Relaxed structures: Rh3Sr on amorphous HfO2

The learned potential PET-MAD made the oxide and the electrode by melting and quenching. DFT then relaxed the atoms toward forces of 0.1 eV/Å.

A periodic stack of oxide and electrode (Hf42O84Rh38Sr12), relaxed in r2SCAN:
176
Lattice="10.5 0 0 0 10.5 0 0 0 24.0825" pbc="T T T"
O 8.715 3.374 0.134
Hf 3.823 6.153 0.299
Hf 5.337 0.462 0.4
O 1.024 2.591 0.948
O 6.812 9.541 0.966
Hf 6.783 7.4 1.164
O 0.055 8.046 1.235
O 0.249 5.025 1.536
O 8.849 1.056 1.606
O 3.226 4.657 1.641
O 5.278 6.213 1.743
O 2.867 7.331 1.705
O 1.687 10.436 1.814
O 4.386 9.901 1.857
O 5.869 1.522 2.116
Hf 10.175 9.904 2.101
O 8.425 6.881 2.363
Hf 1.67 3.765 2.496
Hf 0.016 6.606 2.781
Hf 2.946 9.059 2.932
O 6.332 8.094 3.071
Hf 6.561 10.091 3.078
Hf 8.864 2.273 3.255
Hf 3.849 5.833 3.34
O 8.621 9.326 3.294
O 2.73 2.323 3.554
O 5.186 4.176 3.569
O 1.798 5.507 3.638
O 0.878 8.333 3.601
O 10.257 0.726 3.725
Hf 4.746 2.196 3.662
O 0.114 3.32 3.779
O 7.847 3.858 4.082
O 7.619 1.091 4.162
O 3.848 7.676 4.176
O 5.015 0.289 4.302
Hf 7.892 7.602 4.321
O 9.457 6.138 4.502
O 2.247 10.197 4.658
Hf 1.216 1.545 4.957
O 7.042 9.398 5.236
Hf 6.259 4.395 5.338
O 6.388 6.5 5.377
Hf 9.503 4.246 5.481
O 3.992 5.244 5.506
Hf 8.85 0.072 5.553
O 5.531 2.454 5.598
O 9.586 2.195 5.664
Hf 1.075 8.804 5.689
O 9.497 8.533 5.764
Hf 4.426 7.207 6.239
O 0.407 0.163 6.344
Hf 5.772 0.301 6.258
O 1.921 2.886 6.267
O 2.248 7.179 6.3
O 4.567 9.192 6.322
O 7.879 4.423 6.653
O 0.276 5.134 6.697
Hf 2.243 4.857 6.798
O 7.629 0.671 6.989
Sr 9.108 6.787 7.719
Rh 1.994 8.185 8.221
Rh 4.521 9.06 8.338
Sr 1.14 1.363 8.413
Sr 7.661 2.608 8.484
Rh 3.694 6.239 8.804
Rh 6.119 7.16 9.147
Rh 4.377 3.7 9.178
Rh 4.854 1.007 9.288
Rh 1.997 4.263 9.433
Rh 0.216 8.932 9.936
Rh 8.065 8.991 10.122
Rh 2.805 9.783 10.068
Rh 1.257 6.493 10.214
Rh 10.065 4.375 10.414
Rh 9.311 6.819 10.637
Rh 5.445 9.141 10.617
Rh 2.986 2.138 10.738
Rh 7.571 4.975 10.674
Rh 9.403 0.614 10.843
Rh 5.077 5.549 10.848
Rh 6.851 0.684 11.009
Rh 5.629 2.881 11.147
Rh 3.393 7.578 11.1
Rh 0.546 2.384 11.524
Rh 8.262 2.777 11.71
Rh 6.92 7.305 11.667
Rh 1.168 10.424 11.824
Rh 4.381 0.47 12.016
Sr 2.694 4.524 12.441
Rh 9.594 8.758 12.394
Rh 1.368 7.631 12.648
Rh 6.234 4.632 12.964
Rh 7.927 10.4 13.077
Sr 9.408 5.457 13.202
Rh 4.5 6.822 13.198
Rh 5.852 9.108 13.284
Rh 2.336 1.383 13.49
Rh 3.281 9.205 13.481
Rh 6.906 6.763 14.204
Sr 9.924 1.824 14.342
Sr 5.708 1.894 14.268
Rh 0.834 9.576 14.274
Rh 4.589 4.792 14.972
Rh 2.364 3.328 15.25
Sr 1.692 6.436 15.62
Sr 8.541 8.846 15.685
Sr 4.888 7.989 15.999
Sr 2.706 0.473 16.335
Sr 7.073 5.31 16.785
O 5.392 1.766 16.851
Hf 4.218 3.481 17.135
O 8.38 0.324 17.309
O 0.233 5.631 17.604
O 7.971 7.407 17.802
O 5.782 9.379 17.752
Hf 1.249 3.829 17.928
O 2.975 4.972 18.041
Hf 6.511 0.688 18.101
O 5.351 6.77 18.089
Hf 10.093 0.394 18.332
O 2.839 2.279 18.261
O 10.387 2.372 18.527
O 1.652 10.329 18.608
O 5.449 4.252 18.774
Hf 9.445 6.545 18.845
O 10.015 8.809 19.006
O 8.381 4.844 19.057
Hf 6.485 8.077 19.164
O 7.35 1.991 19.407
Hf 4.127 5.894 19.445
O 5.078 0.868 19.708
Hf 3.132 0.914 19.79
O 2.388 6.864 19.835
Hf 1.431 8.614 19.857
Hf 6.945 3.819 20.013
O 1.064 4.016 20.049
O 7.223 9.89 19.979
O 9.812 0.641 20.293
O 8.066 7.434 20.488
O 0.003 6.708 20.58
O 5.054 7.538 20.594
O 3.114 9.493 20.553
Hf 10.106 2.671 20.782
O 3.555 4.796 21.049
Hf 9.018 9.275 21.05
Hf 6.572 0.997 21.337
O 2.652 1.873 21.381
Hf 1.535 5.533 21.402
O 5.612 2.902 21.525
O 0.581 9.147 21.521
O 8.17 2.616 21.626
O 7.173 5.083 21.562
O 9.926 4.476 21.875
Hf 8.805 6.295 22.163
Hf 4.099 8.573 22.182
O 8.123 0.041 22.311
Hf 3.752 3.25 22.433
O 5.252 10.27 22.449
O 0.136 2.052 22.689
O 2.629 7.072 22.698
O 9.17 8.167 22.778
O 2.064 4.275 23.036
Hf 6.917 3.961 23.221
O 0.271 6.223 23.183
Hf 0.735 8.242 23.431
O 2.495 9.559 23.359
O 6.725 1.771 23.575
O 4.988 4.468 23.608
O 5.138 7.593 23.647
Hf 8.862 1.346 23.672
Hf 0.126 4.095 23.842
O 3.666 1.691 23.947
O 7.663 5.914 23.855
Hf 1.773 0.829 24.072
O 10.386 10.324 24.064

A periodic stack of oxide and electrode (Hf42O84Rh38Sr12), relaxed in r2SCAN:
176
Lattice="10.5 0 0 0 10.5 0 0 0 23.7795" pbc="T T T"
O 6.54 8.461 0.054
Hf 5.206 2.847 0.209
O 9.147 7.695 0.258
Hf 7.384 10.309 0.26
O 4.426 0.908 0.438
O 7.01 1.767 0.6
O 0.861 5.499 0.645
Hf 2.405 7.035 0.793
O 3.731 8.661 0.972
O 9.092 10.077 1.3
O 9.531 2.638 1.506
O 3.716 3.076 1.57
O 2.159 0.409 1.808
Hf 0.102 0.901 1.848
O 6.736 6.496 1.831
O 5.993 3.792 1.921
Hf 5.405 8.032 1.895
O 3.869 6.202 2.018
Hf 10.265 4.47 2.07
O 1.292 8.053 2.088
O 6.46 9.774 2.061
Hf 9.716 8.188 2.249
O 9.269 6.166 2.354
Hf 3.934 1.16 2.494
Hf 7.487 2.509 2.528
O 1.439 4.387 3.001
Hf 4.234 4.494 3.041
O 5.882 1.364 3.295
O 10.493 9.94 3.287
O 8.453 4.104 3.417
O 8.385 1.069 3.691
O 0.48 1.921 3.732
Hf 7.629 5.966 3.712
O 8.207 8.135 3.663
O 5.54 8.259 3.922
O 3.529 2.5 3.974
Hf 1.735 9.017 3.97
O 3.394 10.295 4.043
Hf 6.966 10.038 4.079
O 5.835 5.043 4.216
O 0.252 7.492 4.174
Hf 1.705 3.248 4.666
O 3.283 4.794 5.008
Hf 9.917 0.754 5.136
O 2.807 7.697 5.108
O 8.541 6.236 5.588
Hf 9.597 8.031 5.609
O 0.681 9.676 5.646
O 8.495 9.808 5.573
O 5.702 10.318 5.605
Hf 3.853 1.025 5.748
Hf 4.615 8.43 5.82
O 0.714 4.512 5.922
O 2.001 1.788 6.048
O 9.32 2.32 6.222
Hf 5.179 4.588 6.282
Hf 1.974 6.174 6.256
O 5.364 6.692 6.447
O 4.775 2.611 6.512
Hf 9.158 4.309 6.644
O 7.13 4.223 6.661
O 3.449 9.848 6.776
O 0.384 7.28 6.97
Sr 6.808 1.746 7.843
Sr 2.221 3.225 8.049
Rh 3.795 6.2 8.027
Sr 7.108 6.625 8.131
Sr 1.46 9.347 8.098
Rh 9.743 1.986 8.33
Rh 4.999 9.512 8.341
Rh 1.042 5.939 9.002
Rh 9.519 4.452 9.152
Rh 5.212 4.279 9.352
Rh 3.792 0.841 9.691
Rh 9.036 10.46 9.699
Rh 1.076 1.3 9.98
Rh 6.855 9.312 9.96
Rh 4.175 8.069 10.108
Rh 3.236 5.476 10.453
Rh 7.458 4.183 10.611
Rh 5.958 1.985 10.803
Rh 3.377 2.973 10.778
Rh 0.99 3.966 10.839
Rh 5.918 6.425 10.815
Sr 9.305 7.361 10.841
Rh 9.301 2.283 10.947
Rh 1.844 7.508 10.968
Rh 2.415 9.898 11.17
Rh 5.015 10.035 11.629
Rh 10.393 10.483 11.896
Rh 7.684 0.264 11.983
Rh 5.235 4.253 12.128
Rh 1.81 1.657 12.39
Rh 6.83 8.3 12.425
Rh 9.523 4.455 12.467
Rh 1.182 5.857 12.707
Rh 4.347 1.759 12.862
Rh 7.372 2.847 12.87
Rh 7.294 5.737 12.87
Rh 2.799 4.035 13.084
Sr 4.077 7.139 13.168
Rh 1.012 8.496 13.233
Rh 9.02 8.974 13.414
Rh 2.98 10.097 13.703
Rh 9.675 6.6 13.981
Sr 9.869 1.562 14.328
Sr 5.945 0.056 14.532
Rh 2.823 1.95 14.883
Rh 8.361 4.398 14.896
Sr 5.346 3.822 15.257
Sr 1.156 4.539 15.748
Sr 7.465 7.444 15.751
Sr 2.072 8.701 16.308
O 9.181 1.632 16.696
O 6.796 9.706 16.896
O 1.649 2.279 16.973
O 5.485 1.866 17.143
Hf 3.483 1.375 17.186
Hf 8.357 4.485 17.316
Hf 7.489 1.081 17.592
O 4.694 7.456 17.559
O 4.998 4.533 17.699
O 3.722 9.983 17.691
O 2.133 5.678 17.806
O 0.682 10.265 17.834
O 7.499 6.199 17.896
O 10.285 4.147 17.953
Hf 0.138 1.724 18.107
Hf 5.433 9.193 18.262
O 7.419 3.027 18.362
O 9.82 7.205 18.532
Hf 3.93 5.949 18.591
Hf 5.429 3.048 19.018
O 8.894 0.704 19.133
Hf 0.531 5.665 19.122
O 6.28 0.451 19.231
O 3.642 2.036 19.195
Hf 0.093 8.996 19.229
O 1.724 7.777 19.4
Hf 7.936 6.878 19.739
O 6.232 8.223 19.885
O 0.907 1.956 19.981
O 4.061 4.297 20.043
O 9.113 5.183 20.215
O 8.851 8.721 20.258
O 6.5 5.317 20.492
O 4.049 6.852 20.546
O 1.544 4.722 20.561
Hf 7.578 0.828 20.791
O 6.459 2.577 20.853
Hf 2.606 2.845 20.859
O 0.63 9.669 21.077
O 8.935 2.302 21.44
Hf 7.897 4.047 21.443
O 0.295 6.92 21.443
Hf 2.33 7.778 21.366
Hf 4.79 5.21 21.748
Hf 0.21 1.239 21.858
O 7.802 7.322 21.895
Hf 5.644 8.42 21.861
O 2.475 1.114 21.954
O 3.761 9.128 21.982
O 6.4 10.305 22.102
Hf 9.649 8.473 22.202
O 0.897 3.133 22.402
O 8.9 10.432 22.375
O 3.966 3.48 22.471
Hf 0.579 5.082 22.468
O 2.63 6.131 22.647
O 6.457 4.411 22.987
O 9.005 4.994 22.987
O 5.393 6.686 22.951
O 1.554 8.495 23.223
Hf 2.686 10.337 23.536
O 0.691 0.582 23.685
Hf 7.459 6.381 23.681

A periodic stack of oxide and electrode (Hf42O84Rh38Sr12), relaxed in r2SCAN:
176
Lattice="10.5 0 0 0 10.5 0 0 0 24.6476" pbc="T T T"
Hf 1.058 4.518 0.038
Hf 4.242 2.864 0.079
O 5.962 0.541 0.194
Hf 6.497 9.097 0.502
O 10.309 6.358 0.628
Hf 9.986 0.777 0.914
O 8.158 1.914 1.05
O 10.093 3.652 0.975
O 2.203 6.055 1.036
O 7.542 5.214 1.173
O 4.723 5.896 1.212
O 3.608 1.172 1.266
O 7.734 7.655 1.328
O 5.637 2.967 1.44
O 2.538 3.563 1.367
O 2.699 9.159 1.484
O 10.179 9.339 1.461
Hf 1.118 7.816 1.558
O 5.354 8.35 2.079
Hf 8.408 3.714 2.154
O 7.407 10.045 2.164
Hf 6.28 1.236 2.269
Hf 6.291 6.36 2.482
O 0.531 1.42 2.553
Hf 3.154 5.339 2.816
Hf 2.597 2.009 2.901
Hf 8.762 8.717 2.984
Hf 3.859 9.2 3.182
O 2.53 7.462 3.278
O 10.47 7.599 3.257
O 7.638 2.167 3.447
O 5.096 0.407 3.648
O 3.883 3.518 3.643
O 2.451 0.094 3.696
O 9.439 4.414 3.705
O 6.893 4.713 3.657
O 4.714 6.018 3.909
O 7.659 7.263 3.933
O 1.634 5.153 4.147
O 9.233 10.215 4.147
Hf 0.562 0.39 4.551
O 1.748 2.353 4.78
Hf 1.179 7.169 4.966
O 4.707 8.675 4.962
Hf 5.19 4.227 5.111
Hf 8.19 5.572 5.087
Hf 0.321 3.839 5.204
Hf 8.046 1.99 5.368
O 10.048 1.806 5.593
O 0.88 9.153 5.564
O 10.062 6.156 5.69
O 6.226 2.74 5.823
Hf 5.291 10.365 5.985
O 8.713 3.863 6.137
O 6.299 5.8 6.109
O 7.249 0.399 6.236
O 2.742 7.118 6.252
Hf 4.721 7.243 6.339
O 3.712 0.949 6.407
O 4.043 4.056 6.734
Hf 2.698 2.614 7.047
O 1.135 3.932 6.968
Sr 2.198 9.371 7.717
Sr 8.552 9.546 7.787
Rh 5.269 8.985 8.181
Sr 5.946 2.302 8.371
Sr 9.96 4.261 8.668
Rh 2.692 1.738 9.395
Sr 6.588 6.639 9.397
Rh 0.161 1.011 9.518
Sr 3.287 4.786 10.085
Rh 3.651 8.043 10.142
Rh 4.355 0.037 10.209
Rh 6.731 10.102 10.27
Rh 7.6 3.866 10.425
Rh 1.075 7.418 10.359
Rh 8.412 1.36 10.476
Rh 9.745 9.19 10.499
Rh 9.212 6.707 10.722
Rh 1.693 9.894 10.728
Rh 1.082 2.831 11.045
Rh 0.512 5.192 11.766
Rh 7.494 8.371 11.816
Rh 9.293 3.174 12.109
Rh 6.575 5.047 12.207
Rh 2.666 6.833 12.234
Rh 10.253 0.721 12.284
Rh 2.656 1.205 12.303
Rh 5.262 7.26 12.322
Rh 3.636 9.265 12.367
Sr 5.683 2.027 12.492
Rh 2.341 3.657 13.118
Rh 8.785 6.064 13.115
Rh 4.249 5.101 13.195
Rh 9.667 8.541 13.158
Rh 1.439 9.56 13.492
Rh 8.005 10.485 13.466
Rh 0.792 6.816 13.779
Rh 5.66 9.556 13.815
Rh 0.098 4.166 14.184
Rh 1.139 1.622 14.318
Rh 7.85 3.977 14.286
Rh 3.599 0.28 14.542
Rh 9.103 1.933 14.487
Rh 6.366 5.959 14.523
Rh 7.557 8.159 14.488
Sr 3.644 7.661 15.334
Sr 3.116 3.172 15.946
Sr 10.182 9.828 15.886
Sr 6.678 0.779 16.302
Sr 9.309 6.039 16.292
Rh 0.008 2.53 16.54
O 1.104 6.443 17.757
O 4.326 4.093 17.898
O 4 7.58 17.873
O 0.809 9.889 18.122
O 1.561 2.858 18.204
O 6.677 5.968 18.217
O 9.204 7.967 18.305
O 9.457 4.63 18.431
O 6.713 2.401 18.641
Hf 0.978 4.658 18.74
O 6.327 9.64 18.675
Hf 0.426 1.174 18.846
Hf 4.559 5.872 18.828
Hf 0.708 8.014 18.863
O 3.869 0.728 19.146
Hf 7.622 4.279 19.101
Hf 7.422 7.706 19.117
Hf 4.236 9.138 19.2
Hf 4.754 2.68 19.302
O 9.058 0.914 19.504
O 2.79 5.365 19.841
O 2.369 8.646 20.046
Hf 7.181 0.531 20.06
O 5.338 7.404 20.075
O 5.673 4.466 20.208
O 8.045 6.245 20.426
O 0.305 7.136 20.627
O 1.459 1.254 20.709
O 0.526 4.311 20.686
O 7.521 8.906 20.81
O 5.621 1.608 20.851
O 3.46 2.961 20.93
O 8.186 3.791 20.943
O 4.728 9.64 21.169
Hf 3.6 0.899 21.341
Hf 9.635 5.617 21.549
Hf 2.344 4.481 21.718
O 7.684 0.556 22.03
Hf 6.598 4.463 22.116
Hf 5.403 7.916 22.075
Hf 1.533 8.161 22.053
O 0.001 9.719 22.076
O 3.388 7.137 22.196
O 2.442 10.052 22.449
Hf 8.633 9.209 22.492
Hf 0.723 1.174 22.611
O 5.569 6.01 22.829
O 9.498 7.366 22.825
O 0.998 5.66 22.853
O 1.359 3.097 23.083
O 8.338 5.045 23.108
O 3.806 1.407 23.338
O 6.118 3.038 23.392
O 7.063 8.057 23.404
O 9.543 1.652 23.559
O 3.382 4.604 23.653
Hf 7.479 1.506 23.774
O 4.638 8.613 24.037
O 1.926 8.09 24.092
Hf 3.631 6.598 24.238
O 8.34 10.059 24.343
Hf 3.082 10.161 24.431
O 1.208 0.557 24.509
Hf 8.548 6.512 24.487

A periodic stack of oxide and electrode (Hf42O84Rh38Sr12), relaxed in r2SCAN:
176
Lattice="10.5 0 0 0 10.5 0 0 0 24.1399" pbc="T T T"
O 9.78 1.043 0.05
O 10.265 5.224 0.062
Hf 0.462 7.176 0.087
O 4.755 0.648 0.194
Hf 5.645 4.677 0.189
Hf 3.811 7.49 0.492
Hf 7.502 7.68 0.506
Hf 3.507 2.238 0.635
O 8.789 3.414 0.908
O 7.298 0.503 1.05
O 1.907 1.173 1.081
O 7.104 5.713 1.409
O 9.413 7.154 1.398
O 5.646 8.085 1.427
O 5.656 3.079 1.543
O 1.941 6.841 1.476
O 0.74 9.572 1.5
O 4.376 5.74 1.604
O 3.491 9.221 1.61
Hf 9.286 9.958 1.809
Hf 5.418 10.063 1.871
Hf 9.167 5.162 2.026
Hf 7.571 2.273 2.05
O 3.086 3.588 2.203
O 7.732 8.845 2.47
O 3.955 1.147 2.552
Hf 2.219 10.389 2.713
Hf 2.604 5.552 2.866
O 9.062 1.085 2.951
O 0.496 4.665 2.988
Hf 5.988 6.15 3.238
O 8.372 3.714 3.333
O 8.153 6.278 3.588
Hf 4.435 2.848 3.683
O 4.06 6.769 3.722
O 6.444 1.865 3.759
O 10.034 9.194 3.856
O 5.234 9.749 3.862
O 1.153 1.358 4.064
O 5.795 4.404 4.232
Hf 0.755 3.312 4.44
Hf 8.194 8.109 4.394
O 2.513 9.238 4.354
O 2.755 4.039 4.632
O 1.714 6.531 4.666
O 6.272 7.546 4.736
Hf 9.701 0.492 4.887
Hf 7.578 3.412 5.188
Hf 4.258 8.222 5.18
Hf 5.959 0.507 5.31
O 4.249 1.687 5.28
O 7.897 10.099 5.296
O 9.503 2.46 5.382
Hf 0.949 8.314 5.547
O 9.473 7.486 5.885
Hf 2.528 5.573 6.242
O 0.691 4.264 6.255
O 0.318 10.159 6.331
O 8.159 4.798 6.431
O 4.284 6.472 6.403
O 6.827 2.038 6.462
O 5.091 9.68 6.564
O 2.65 8.447 6.678
Sr 2.727 0.393 6.833
Hf 9.931 5.777 6.953
Rh 1.429 7.086 7.999
Sr 10.486 2.648 8.428
Sr 6.888 4.936 8.5
Sr 4.305 7.811 8.528
Sr 6.493 0.593 8.619
Sr 9.665 8.927 8.85
Rh 10.112 5.741 9.472
Rh 2.055 0.646 9.926
Sr 3.596 3.278 10.215
Rh 4.287 10.08 10.533
Rh 8.706 1.477 10.627
Rh 1.983 6.205 10.556
Rh 1.854 8.76 10.58
Rh 6.411 8.056 10.779
Rh 7.113 3.485 11.048
Rh 5.468 5.695 11.043
Rh 9.59 3.849 11.066
Rh 8.055 6.077 11.067
Rh 6.172 1.079 11.37
Rh 0.06 10.309 11.44
Rh 0.996 2.219 11.511
Rh 3.931 7.747 11.609
Rh 8.062 9.741 11.569
Rh 9.947 7.685 11.762
Rh 1.041 4.785 12.487
Rh 3.509 5.3 12.609
Rh 5.197 3.067 12.689
Rh 3.867 0.764 12.783
Rh 5.624 9.37 12.843
Rh 1.688 7.319 12.886
Rh 6.883 5.021 13.177
Rh 7.685 7.645 13.223
Rh 2.768 2.967 13.356
Rh 9.264 5.102 13.506
Rh 1.405 0.562 13.574
Rh 5.173 6.942 13.711
Rh 9.658 9.44 13.692
Sr 7.865 1.681 13.788
Rh 0.234 2.843 13.935
Rh 3.384 8.896 14.075
Rh 4.873 4.557 14.672
Rh 9.865 7.129 14.705
Rh 1.098 8.933 15.156
Sr 2.244 5.611 15.492
Rh 10.283 0.73 15.57
Sr 3.872 1.175 15.733
O 8.345 1.684 16.184
Sr 6.426 7.885 16.191
Sr 9.697 3.769 16.371
Rh 3.181 8.589 16.662
Hf 10.176 7.221 17.332
O 0.704 5.425 17.504
Hf 1.206 10.161 17.573
O 5.319 2.112 17.666
Hf 7.313 1.977 17.814
O 7.763 3.969 17.801
O 8.211 7.534 17.946
O 6.088 9.63 18.105
O 2.958 0.81 18.422
O 3.021 4.28 18.438
O 5.83 6.011 18.358
O 0.38 8.615 18.448
O 3.686 7.718 18.543
O 8.525 0.278 18.579
Hf 7.676 5.626 18.894
Hf 4.254 9.639 18.982
Hf 4.034 2.629 19.121
O 10.205 3.023 19.159
Hf 4.092 5.909 19.238
O 0.621 0.587 19.331
Hf 0.884 4.543 19.352
Hf 7.59 9.174 19.369
O 9.799 5.959 19.51
O 7.525 2.124 19.817
Hf 9.445 1.312 20.184
O 5.115 3.807 20.302
O 4.305 0.97 20.485
O 7.628 7.33 20.452
O 2.324 2.945 20.623
O 2.199 5.747 20.568
O 5.722 9.231 20.62
O 2.724 9.325 20.553
Hf 2.101 0.818 20.682
O 7.779 4.75 20.704
O 4.471 6.723 21.014
O 8.453 10.108 21.1
Hf 6.749 3.096 21.387
Hf 9.267 6.068 21.504
O 0.124 4.41 21.726
Hf 2.46 7.614 21.675
O 0.427 0.756 21.835
Hf 6.11 7.583 21.88
O 8.768 2.225 22.074
O 0.327 7.182 22.082
O 6.388 1.25 22.337
Hf 2.34 4.318 22.269
Hf 4.802 10.483 22.353
O 2.862 0.739 22.692
O 4.124 8.525 22.795
O 7.972 6.802 22.898
Hf 8.104 0.254 22.984
O 6.971 4.019 23.12
O 2.605 6.181 23.209
O 6.603 9.182 23.167
O 4.04 3.713 23.349
Hf 10.003 3.203 23.43
O 1.702 8.691 23.41
O 1.506 3.058 23.583
O 5.507 6.567 23.573
Hf 1.122 0.128 23.694
O 9.02 9.116 24.046

A periodic stack of oxide and electrode (Hf42O84Rh38Sr12), relaxed in r2SCAN:
176
Lattice="10.5 0 0 0 10.5 0 0 0 24.3417" pbc="T T T"
Hf 2.875 5.068 0.012
Hf 6.637 4.289 0.243
Hf 5.067 10.323 0.189
Hf 8.103 1.229 0.483
Hf 1.782 1.542 0.498
O 8.5 5.427 0.455
Hf 0.454 8.883 0.717
O 10.035 2.242 1.025
O 9.317 10.159 1.198
O 1.576 10.352 1.514
O 6.929 2.674 1.594
O 7.518 7.562 1.595
O 6.801 0.006 1.738
O 1.977 7.976 1.781
O 2.739 5.371 1.902
O 10.463 4.739 1.981
O 10.004 7.465 1.965
O 4.339 9.767 1.985
O 6.59 5.136 2.133
O 1.867 2.415 2.431
Hf 8.606 5.901 2.502
Hf 8.245 9.119 2.55
Hf 1.221 6.373 2.713
Hf 10.422 2.884 3.063
Hf 2.706 9.274 3.255
Hf 6.494 3.567 3.411
O 8.625 4.021 3.578
Hf 5.535 10.436 3.555
O 3.835 0.951 3.944
O 6.636 1.606 4.146
O 4.604 3.731 4.139
O 9.437 9.057 4.147
O 6.954 9.195 4.135
O 9.459 1.493 4.243
Hf 2.948 2.646 4.203
O 10.382 6.01 4.315
O 7.924 6.617 4.296
O 2.038 7.449 4.257
O 1.478 10.327 4.313
O 4.296 8.982 4.601
O 1.03 3.337 4.676
Hf 10.357 0 5.338
O 6.969 4.014 5.448
Hf 9.004 5.022 5.533
Hf 8.139 8.149 5.621
Hf 7.821 1.956 5.802
Hf 0.971 7.059 5.979
O 3.102 2.966 6.319
O 8.409 0.116 6.395
Hf 4.44 7.815 6.351
O 9.289 3.225 6.545
Hf 5.072 3.857 6.516
O 10.243 8.591 6.477
O 4.87 5.837 6.62
O 6.446 8.282 6.642
O 0.438 5.229 6.723
O 0.757 1.075 6.837
O 8.488 6.423 6.83
O 6.095 1.969 6.886
Hf 0.96 3.104 7.02
O 2.55 7.512 6.959
Sr 6.581 10.343 8.047
Sr 3.323 1.139 8.273
Sr 6.518 6.423 8.516
Sr 10.404 9.941 8.761
Rh 5.911 3.089 8.851
Sr 9.618 5.236 8.915
Rh 4.234 8.696 8.914
Rh 1.359 3.028 9.623
Sr 3.29 5.4 9.913
Rh 6.343 8.81 10.45
Rh 2.235 8.968 10.399
Rh 6.473 1.095 10.782
Rh 0.435 7.346 10.76
Rh 8.53 7.516 10.812
Rh 4.25 2.475 10.992
Sr 9.282 2.324 11.116
Rh 6.37 3.985 11.151
Rh 4.3 10.363 11.236
Rh 1.928 0.851 11.312
Rh 8.387 9.982 11.303
Rh 0.658 4.957 11.447
Rh 4.244 7.782 11.509
Rh 6.324 6.432 11.755
Rh 8.544 5.195 12.01
Rh 0.275 9.652 12.05
Rh 2.052 3.116 12.345
Rh 2.098 7.87 12.944
Rh 4.332 4.083 12.978
Rh 6.379 9.999 13.005
Rh 6.38 2.2 13.121
Rh 10.36 6.662 13.235
Rh 3.947 1.353 13.297
Rh 8.074 7.7 13.358
Rh 0.521 1.375 13.576
Rh 4.408 6.544 13.625
Rh 10.234 3.994 13.661
Rh 2.146 5.399 13.661
Rh 4.109 9.236 13.804
Rh 8.842 10.283 13.786
Rh 8.577 2.247 14.208
Sr 6.886 4.9 14.581
Rh 0.373 8.902 14.605
Rh 6.143 8.007 14.853
Rh 2.336 0.012 15.068
Sr 2.392 3.087 15.498
Rh 8.541 8.826 15.834
Sr 6.027 0.404 15.891
Rh 10.058 0.522 15.958
Sr 9.972 6.107 16.163
Sr 3.065 7.469 16.33
O 7.507 5.458 16.844
Hf 2.266 0.341 17.536
Hf 7.068 7.354 17.468
O 9.017 7.993 17.8
O 2.579 2.323 17.851
O 5.125 7.732 18.05
O 9.825 4.404 18.146
O 0.293 10.42 18.108
O 0.893 6.707 18.23
O 7.667 2.216 18.271
O 6.913 10.299 18.283
O 4.316 0.313 18.392
Hf 8.793 0.521 18.432
Hf 7.894 4.241 18.419
O 2.422 8.913 18.399
O 5.313 3.218 18.716
Hf 0.238 8.52 18.897
Hf 5.931 1.359 19.23
Hf 0.902 4.971 19.236
O 2.978 5.031 19.158
O 7.383 6.085 19.309
Hf 4.319 8.968 19.268
Hf 3.453 3.043 19.492
O 8.951 9.485 19.971
O 1.415 3.158 20.082
O 9.545 1.531 20.264
O 8.155 3.974 20.446
O 2.045 0.368 20.507
O 7.073 1.092 20.845
O 4.491 1.768 20.793
O 5.69 9.328 20.8
O 5.246 6.264 20.931
O 3.393 8.056 20.912
O 0.669 8.403 20.912
O 1.168 5.806 21.018
Hf 3.308 5.842 21.081
Hf 0.713 1.725 21.215
Hf 7.173 5.619 21.258
Hf 7.713 9.729 21.461
O 3.511 3.957 21.695
Hf 8.236 2.485 21.816
O 7.319 7.725 21.812
Hf 2.186 9.509 21.97
O 6.413 3.675 22.239
O 8.956 5.903 22.346
Hf 5.154 7.875 22.322
O 10.191 3.059 22.388
Hf 0.166 6.997 22.389
Hf 4.745 2.563 22.663
O 8.531 0.563 22.883
O 1.213 0.618 23.023
O 3.558 6.479 23.031
O 3.953 9.439 23.071
O 6.283 6.069 23.395
O 1.436 8.325 23.41
O 9.467 8.3 23.519
O 6.164 1.325 23.69
O 8.219 3.123 23.829
O 6.348 8.877 23.763
O 0.846 5.775 23.861
Hf 7.807 7.276 23.932
O 3.664 1.383 24.148
O 1.677 3.457 24.157
Hf 10.127 4.093 24.186
O 4.623 3.964 24.285
